Relaxed structures: P4/mmm FeNi(100) on C2/m CuAl(11-2)

6 cells of FeNi(100) on 1 of CuAl(11-2), with [02-1] along [1-10]; the film is strained by +3.0% and −1.4% in the plane and −0.9% along its normal. The learned potential PET-MAD placed the film on the substrate, for up to three pairs of terminations. DFT then relaxed up to 6 Å on each side of the interface, with the rest of the substrate held and the rest of the film rigid, and the same atoms of each slab alone.

The interface (25 Al, 25 Cu, 30 Fe and 30 Ni atoms), relaxed in r2SCAN+rVV10:
110
Lattice="6.3022 0 0 0.0101 8.5358 0 0 0 38.4" pbc="T T F"
Cu 6.159 2.553 7.339
Cu 1.83 1.187 7.724
Al 1.92 3.657 7.879
Al 1.249 7.318 8.026
Al 3.72 8.312 8.084
Cu 3.179 5.827 8.168
Cu 3.994 2.217 8.433
Al 5.208 4.437 8.442
Al 6.101 0.803 8.991
Cu 5.325 6.84 9.019
Cu 1.034 5.375 9.504
Cu 3.105 4.062 10.085
Al 2.356 1.536 10.174
Al 3.083 6.561 10.501
Cu 4.448 0.136 10.649
Al 4.907 2.659 10.744
Cu 5.301 5.136 10.961
Al 0.378 7.273 11.052
Cu 0.333 1.229 11.524
Al 1.137 3.747 11.453
Cu 2.388 8.36 12.067
Al 3.638 4.455 12.619
Cu 4.421 6.973 12.591
Al 4.406 0.922 13.008
Cu 5.765 3.048 13.131
Al 6.196 5.558 13.294
Cu 0.324 8.068 13.457
Al 1.673 1.658 13.581
Al 2.43 6.763 13.935
Cu 1.647 4.148 14.032
Cu 3.715 2.835 14.598
Cu 5.788 1.287 15
Al 4.963 7.25 15.133
Al 5.78 3.827 15.622
Cu 0.871 6.105 15.649
Al 3.197 4.969 15.83
Al 3.543 0.776 15.949
Cu 1.534 2.322 15.954
Al 0.955 8.494 16.561
Cu 3.058 7.157 16.925
Cu 5.266 5.8 17.174
Cu 5.543 1.663 17.396
Al 3.4 2.947 17.435
Cu 1.192 4.315 17.38
Cu 3.113 0.74 18.471
Cu 3.275 5.158 18.536
Al 1.124 6.493 18.486
Al 5.155 7.952 18.459
Al 1.198 2.226 18.721
Al 5.421 3.839 18.749
Fe 0.997 0.065 19.861
Fe 5.264 1.55 19.93
Fe 3.157 7.247 19.903
Fe 3.251 2.991 19.983
Fe 1.21 4.453 20.022
Fe 5.338 5.95 19.958
Ni 3.142 0.83 21.083
Ni 3.263 5.156 21.134
Ni 1.083 2.256 21.168
Ni 5.345 3.729 21.188
Ni 1.121 6.575 21.166
Ni 5.283 7.989 21.151
Fe 1.084 0.161 22.408
Fe 5.276 1.585 22.387
Fe 3.204 2.997 22.39
Fe 1.129 4.415 22.421
Fe 5.336 5.845 22.424
Fe 3.221 7.267 22.415
Ni 3.2 0.867 23.633
Ni 3.22 5.132 23.647
Ni 1.103 2.284 23.657
Ni 5.311 3.707 23.664
Ni 1.121 6.562 23.656
Ni 5.315 7.986 23.652
Fe 1.109 0.156 24.908
Fe 5.308 1.578 24.904
Fe 3.209 2.999 24.907
Fe 1.111 4.425 24.911
Fe 5.317 5.846 24.906
Fe 3.219 7.269 24.905
Ni 3.21 0.867 26.144
Ni 1.111 2.289 26.144
Ni 5.314 3.712 26.144
Ni 3.215 5.134 26.144
Ni 1.116 6.557 26.144
Ni 5.319 7.98 26.144
Fe 1.108 0.155 27.382
Fe 5.311 1.578 27.382
Fe 3.212 3 27.382
Fe 1.113 4.423 27.382
Fe 5.317 5.846 27.382
Fe 3.218 7.268 27.382
Ni 3.21 0.867 28.62
Ni 1.111 2.289 28.62
Ni 5.314 3.712 28.62
Ni 3.215 5.134 28.62
Ni 1.116 6.557 28.62
Ni 5.319 7.98 28.62
Fe 1.108 0.155 29.859
Fe 5.311 1.578 29.859
Fe 3.212 3 29.859
Fe 1.113 4.423 29.859
Fe 5.317 5.846 29.859
Fe 3.218 7.268 29.859
Ni 3.21 0.867 31.097
Ni 1.111 2.289 31.097
Ni 5.314 3.712 31.097
Ni 3.215 5.134 31.097
Ni 1.116 6.557 31.097
Ni 5.319 7.98 31.097

The strained slab of P4/mmm FeNi(100) alone (30 Fe and 30 Ni atoms), relaxed in r2SCAN+rVV10:
60
Lattice="6.3022 0 0 0.0101 8.5358 0 0 0 25.6" pbc="T T F"
Fe 1.156 0.153 7.302
Fe 5.359 1.576 7.302
Fe 3.26 2.998 7.302
Fe 1.161 4.421 7.302
Fe 5.364 5.844 7.302
Fe 3.265 7.266 7.302
Ni 3.257 0.864 8.389
Ni 1.158 2.287 8.389
Ni 5.362 3.71 8.389
Ni 3.262 5.132 8.389
Ni 1.163 6.555 8.389
Ni 5.367 7.977 8.389
Fe 1.156 0.153 9.672
Fe 5.359 1.576 9.672
Fe 3.26 2.998 9.672
Fe 1.161 4.421 9.672
Fe 5.364 5.843 9.672
Fe 3.265 7.266 9.672
Ni 3.257 0.864 10.924
Ni 1.158 2.287 10.924
Ni 5.361 3.709 10.924
Ni 3.262 5.132 10.924
Ni 1.163 6.555 10.924
Ni 5.366 7.977 10.924
Fe 1.155 0.153 12.188
Fe 5.359 1.576 12.188
Fe 3.26 2.998 12.188
Fe 1.161 4.421 12.188
Fe 5.364 5.843 12.188
Fe 3.265 7.266 12.188
Ni 3.257 0.864 13.419
Ni 1.158 2.287 13.419
Ni 5.361 3.709 13.419
Ni 3.262 5.132 13.419
Ni 1.163 6.555 13.419
Ni 5.366 7.977 13.419
Fe 1.155 0.153 14.657
Fe 5.358 1.576 14.657
Fe 3.259 2.998 14.657
Fe 1.16 4.421 14.657
Fe 5.363 5.843 14.657
Fe 3.264 7.266 14.657
Ni 3.257 0.864 15.896
Ni 1.158 2.287 15.896
Ni 5.361 3.709 15.896
Ni 3.262 5.132 15.896
Ni 1.163 6.555 15.896
Ni 5.366 7.977 15.896
Fe 1.155 0.153 17.134
Fe 5.358 1.576 17.134
Fe 3.259 2.998 17.134
Fe 1.16 4.421 17.134
Fe 5.363 5.843 17.134
Fe 3.264 7.266 17.134
Ni 3.257 0.864 18.372
Ni 1.158 2.287 18.372
Ni 5.361 3.709 18.372
Ni 3.262 5.132 18.372
Ni 1.163 6.555 18.372
Ni 5.366 7.977 18.372

The interface (25 Al, 25 Cu, 30 Fe and 30 Ni atoms), relaxed in r2SCAN+rVV10:
110
Lattice="6.3022 0 0 0.0101 8.5358 0 0 0 38.4" pbc="T T F"
Cu 6.159 2.553 7.262
Cu 1.83 1.187 7.646
Al 1.92 3.657 7.801
Al 1.249 7.318 7.949
Al 3.72 8.312 8.006
Cu 3.179 5.827 8.091
Cu 3.994 2.217 8.356
Al 5.208 4.437 8.364
Al 6.101 0.803 8.914
Cu 5.325 6.84 8.941
Cu 1.034 5.375 9.427
Cu 3.105 4.062 10.008
Al 2.356 1.536 10.096
Al 3.083 6.561 10.424
Cu 4.448 0.136 10.572
Al 4.907 2.659 10.667
Cu 5.301 5.136 10.884
Al 0.378 7.273 10.974
Cu 0.333 1.229 11.447
Al 1.137 3.747 11.376
Cu 2.388 8.36 11.99
Al 3.638 4.455 12.541
Cu 4.421 6.973 12.514
Al 4.406 0.922 12.931
Cu 5.765 3.048 13.054
Al 6.196 5.558 13.217
Cu 0.324 8.068 13.38
Al 1.673 1.658 13.503
Al 2.473 6.643 13.882
Cu 1.667 4.118 13.982
Cu 3.718 2.795 14.474
Cu 5.773 1.382 14.992
Al 4.916 7.368 15.054
Cu 0.757 6.015 15.452
Al 5.785 3.813 15.576
Al 1.14 8.408 15.759
Cu 1.609 2.418 16.074
Al 3.113 4.508 16.13
Al 3.74 1.07 16.24
Cu 2.921 6.949 16.43
Cu 5.129 5.767 16.986
Cu 1.038 4.648 17.425
Al 6.15 1.392 17.709
Cu 2.121 0.379 17.856
Al 4.524 7.773 18.189
Cu 3.127 5.525 18.574
Al 0.921 6.948 18.59
Al 5.288 4.06 18.681
Cu 3.965 1.548 18.762
Al 1.796 2.787 18.785
Ni 5.252 6.241 19.886
Ni 1.191 0.668 20.021
Ni 1.136 4.85 19.982
Ni 3.088 7.747 19.995
Ni 5.741 2.272 20.068
Ni 3.484 3.607 20.159
Fe 5.336 8.495 21.026
Fe 3.362 1.402 21.207
Fe 1.066 7.048 21.233
Fe 3.217 5.701 21.268
Fe 1.353 2.816 21.389
Fe 5.473 4.27 21.388
Ni 1.171 0.654 22.48
Ni 5.419 2.078 22.497
Ni 1.215 4.97 22.533
Ni 5.365 6.404 22.464
Ni 3.287 7.815 22.469
Ni 3.354 3.555 22.579
Fe 3.288 1.397 23.729
Fe 1.212 7.093 23.747
Fe 5.4 8.509 23.694
Fe 1.214 2.81 23.784
Fe 5.426 4.248 23.799
Fe 3.317 5.682 23.781
Ni 1.199 0.676 24.99
Ni 5.403 2.087 24.991
Ni 3.313 3.525 25.018
Ni 1.218 4.963 25.003
Ni 5.424 6.402 24.982
Ni 3.323 7.814 24.985
Fe 3.314 1.397 26.251
Fe 1.215 2.82 26.251
Fe 5.418 4.243 26.251
Fe 3.319 5.665 26.251
Fe 1.22 7.088 26.251
Fe 5.423 8.511 26.251
Ni 1.212 0.686 27.489
Ni 5.415 2.109 27.489
Ni 3.316 3.531 27.489
Ni 1.217 4.954 27.489
Ni 5.42 6.377 27.489
Ni 3.321 7.799 27.489
Fe 3.314 1.397 28.728
Fe 1.215 2.82 28.728
Fe 5.418 4.243 28.728
Fe 3.319 5.665 28.728
Fe 1.22 7.088 28.728
Fe 5.423 8.511 28.728
Ni 1.212 0.686 29.966
Ni 5.415 2.109 29.966
Ni 3.316 3.531 29.966
Ni 1.217 4.954 29.966
Ni 5.42 6.377 29.966
Ni 3.321 7.799 29.966
Fe 3.314 1.397 31.204
Fe 1.215 2.82 31.204
Fe 5.418 4.243 31.204
Fe 3.319 5.665 31.204
Fe 1.22 7.088 31.204
Fe 5.423 8.511 31.204

The strained slab of P4/mmm FeNi(100) alone (30 Fe and 30 Ni atoms), relaxed in r2SCAN+rVV10:
60
Lattice="6.3022 0 0 0.0101 8.5358 0 0 0 25.6" pbc="T T F"
Ni 1.282 0.697 7.266
Ni 5.486 2.12 7.266
Ni 3.386 3.543 7.266
Ni 1.287 4.965 7.266
Ni 5.491 6.388 7.266
Ni 3.392 7.81 7.266
Fe 3.384 1.409 8.361
Fe 1.285 2.831 8.361
Fe 5.488 4.254 8.361
Fe 3.389 5.676 8.361
Fe 1.29 7.099 8.361
Fe 5.493 8.522 8.361
Ni 1.283 0.697 9.673
Ni 5.486 2.12 9.673
Ni 3.387 3.542 9.673
Ni 1.288 4.965 9.673
Ni 5.491 6.388 9.673
Ni 3.392 7.81 9.673
Fe 3.384 1.409 10.93
Fe 1.285 2.831 10.93
Fe 5.488 4.254 10.93
Fe 3.389 5.676 10.93
Fe 1.29 7.099 10.93
Fe 5.493 8.522 10.93
Ni 1.283 0.697 12.166
Ni 5.486 2.12 12.166
Ni 3.387 3.542 12.166
Ni 1.288 4.965 12.166
Ni 5.491 6.388 12.166
Ni 3.392 7.81 12.166
Fe 3.384 1.409 13.419
Fe 1.285 2.831 13.419
Fe 5.488 4.254 13.419
Fe 3.389 5.676 13.419
Fe 1.29 7.099 13.419
Fe 5.493 8.522 13.419
Ni 1.283 0.697 14.657
Ni 5.486 2.12 14.657
Ni 3.387 3.542 14.657
Ni 1.288 4.965 14.657
Ni 5.491 6.388 14.657
Ni 3.392 7.81 14.657
Fe 3.384 1.409 15.896
Fe 1.285 2.831 15.896
Fe 5.488 4.254 15.896
Fe 3.389 5.676 15.896
Fe 1.29 7.099 15.896
Fe 5.493 8.522 15.896
Ni 1.283 0.697 17.134
Ni 5.486 2.12 17.134
Ni 3.387 3.542 17.134
Ni 1.288 4.965 17.134
Ni 5.491 6.388 17.134
Ni 3.392 7.81 17.134
Fe 3.384 1.409 18.372
Fe 1.285 2.831 18.372
Fe 5.488 4.254 18.372
Fe 3.389 5.676 18.372
Fe 1.29 7.099 18.372
Fe 5.493 8.522 18.372

The interface (25 Al, 25 Cu, 30 Fe and 30 Ni atoms), relaxed in r2SCAN+rVV10:
110
Lattice="6.3022 0 0 0.0101 8.5358 0 0 0 38.4" pbc="T T F"
Cu 1.863 1.138 7.31
Al 1.257 7.365 7.645
Al 3.765 8.29 7.642
Al 1.709 3.488 7.689
Cu 3.208 5.741 7.747
Cu 3.946 2.247 8.021
Al 5.293 4.324 8.097
Al 6.083 1.038 8.442
Cu 5.335 6.806 8.585
Cu 1.04 5.389 9.057
Cu 3.118 4.082 9.692
Al 2.361 1.5 9.781
Al 3.103 6.582 10.05
Cu 4.489 0.141 10.187
Al 4.886 2.647 10.349
Cu 5.31 5.143 10.559
Al 0.384 7.286 10.608
Al 1.127 3.74 11.012
Cu 0.33 1.224 11.096
Cu 2.393 8.35 11.642
Al 3.638 4.455 12.192
Cu 4.432 6.975 12.164
Al 4.406 0.922 12.582
Cu 5.765 3.048 12.705
Al 6.196 5.558 12.868
Cu 0.324 8.068 13.031
Al 1.673 1.658 13.154
Al 2.45 6.661 13.543
Cu 1.668 4.144 13.571
Cu 3.692 2.749 14.113
Cu 5.733 1.361 14.674
Al 4.913 7.395 14.716
Al 5.746 3.829 15.078
Cu 0.766 6.02 15.179
Cu 1.646 2.393 15.623
Al 1.095 8.449 15.578
Al 3.04 4.512 15.704
Al 3.738 1.088 16.06
Cu 2.929 6.976 16.092
Cu 5.066 5.645 16.539
Cu 0.911 4.349 17.023
Al 6.102 1.968 17.247
Cu 2.135 0.342 17.733
Al 4.383 7.497 17.947
Al 0.978 6.647 17.99
Cu 3.119 5.279 18.131
Al 2.015 2.858 18.534
Cu 4.112 1.495 18.641
Al 5.421 4.472 18.69
Cu 6.25 0.159 18.833
Ni 6.053 2.449 19.849
Ni 1.367 4.95 19.799
Ni 5.69 6.581 19.902
Ni 3.667 3.649 20.005
Ni 1.826 0.995 20.059
Ni 3.708 8.046 20.069
Fe 3.604 5.825 21.034
Fe 1.54 7.252 20.969
Fe 5.866 0.229 21.218
Fe 3.841 1.627 21.256
Fe 1.636 3.034 21.306
Fe 5.737 4.472 21.262
Ni 1.599 5.207 22.374
Ni 5.783 6.606 22.399
Ni 1.618 0.866 22.467
Ni 5.846 2.341 22.454
Ni 3.709 3.761 22.482
Ni 3.682 7.966 22.453
Fe 1.583 7.294 23.638
Fe 5.788 0.189 23.699
Fe 3.714 1.601 23.706
Fe 1.621 3.037 23.724
Fe 5.823 4.475 23.709
Fe 3.711 5.879 23.656
Ni 1.6 0.883 24.94
Ni 5.811 2.324 24.934
Ni 3.715 3.757 24.943
Ni 1.617 5.19 24.913
Ni 5.81 6.596 24.922
Ni 3.7 7.994 24.935
Fe 5.807 0.189 26.188
Fe 3.708 1.611 26.188
Fe 1.609 3.034 26.188
Fe 5.812 4.457 26.188
Fe 3.713 5.879 26.188
Fe 1.614 7.302 26.188
Ni 1.606 0.9 27.426
Ni 5.809 2.322 27.426
Ni 3.71 3.745 27.426
Ni 1.611 5.168 27.426
Ni 5.814 6.59 27.426
Ni 3.715 8.013 27.426
Fe 5.807 0.189 28.665
Fe 3.708 1.611 28.665
Fe 1.609 3.034 28.665
Fe 5.812 4.457 28.665
Fe 3.713 5.879 28.665
Fe 1.614 7.302 28.665
Ni 1.606 0.9 29.903
Ni 5.809 2.322 29.903
Ni 3.71 3.745 29.903
Ni 1.611 5.168 29.903
Ni 5.814 6.59 29.903
Ni 3.715 8.013 29.903
Fe 5.807 0.189 31.141
Fe 3.708 1.611 31.141
Fe 1.609 3.034 31.141
Fe 5.812 4.457 31.141
Fe 3.713 5.879 31.141
Fe 1.614 7.302 31.141
